Computed properties of Ag6TeSe6 (R-3m)

This crystal was derived from Ag6TeO6 (R-3; itself a constructed crystal) by replacing O by Se.

r2SCAN: meta-GGA DFT (our DFT code), gave the structure
HSE06: hybrid DFT (our DFT code), relaxed for itself
PBEsol: plane-wave DFT (our DFT code), relaxed for itself
SevenNet-0: machine-learned potential, relaxed for itself

Computing times, on virtual CPUs of a shared AMD EPYC server
Method | k-points | One run
r2SCAN (our DFT code) | 5×5×5 | 76 s on 1 CPU
PBEsol (our DFT code) | 5×5×5 | 53 s on 1 CPU
r2SCAN (our DFT code, second run) | 5×5×5 | 51 s on 1 CPU
TASK (VASP) | 5×5×5 | not given
HISS (our DFT code) | 5×5×5 | 71 s on 12 CPUs
HSE06 (our DFT code) | 5×5×5 | 65 s on 12 CPUs
SevenNet-0 | n/a | under 1 s on 1 CPU
One run is the wall time to compute the 13-atom cell from scratch, at fixed geometry with those k-points, plus any analysis of its bands, orbitals and charges, which differs between methods.

HSE06 tends to make a metal's bands too wide and its moments too large, so a GGA is often nearer to measurement. The density of states is a broadened average over interpolated bands, and can be 20% or more from the value at the Fermi level itself.

data_Ag6TeSe6
_symmetry_space_group_name_H-M 'R-3m'
_symmetry_Int_Tables_number 166
_cell_length_a 12.102
_cell_length_b 12.102
_cell_length_c 7.376
_cell_angle_alpha 90
_cell_angle_beta 90
_cell_angle_gamma 120
loop_
_atom_site_label
_atom_site_fract_x
_atom_site_fract_y
_atom_site_fract_z
Se1 0.104 0.2079 0.2202
Ag1 0.2044 0.4087 0.0232
Te1 0 0 0

At 0 K, r2SCAN finds a vibration that is very soft or unstable, though HSE06 finds no imaginary vibration at the zone centre.

Formation energy (eV/atom): r2SCAN gives −0.018, HSE06 gives −0.041, PBEsol gives 0.045, SevenNet-0 gives −0.052
Volume per atom (Å³): r2SCAN gives 23.99, HSE06 gives 24.24, PBEsol gives 23.38, SevenNet-0 gives 24.83
Density of states within 0.4 eV of E_F (states/eV per atom): r2SCAN gives 0.41, HSE06 gives 0.31, PBEsol gives 0.43
Highest phonon at Γ (cm⁻¹): r2SCAN gives 205, HSE06 gives 202, PBEsol gives 209, SevenNet-0 gives 191

It has no band gap in r2SCAN, and the states at the Fermi level are mainly Se p and Ag d. It has none in HISS or HSE06 either.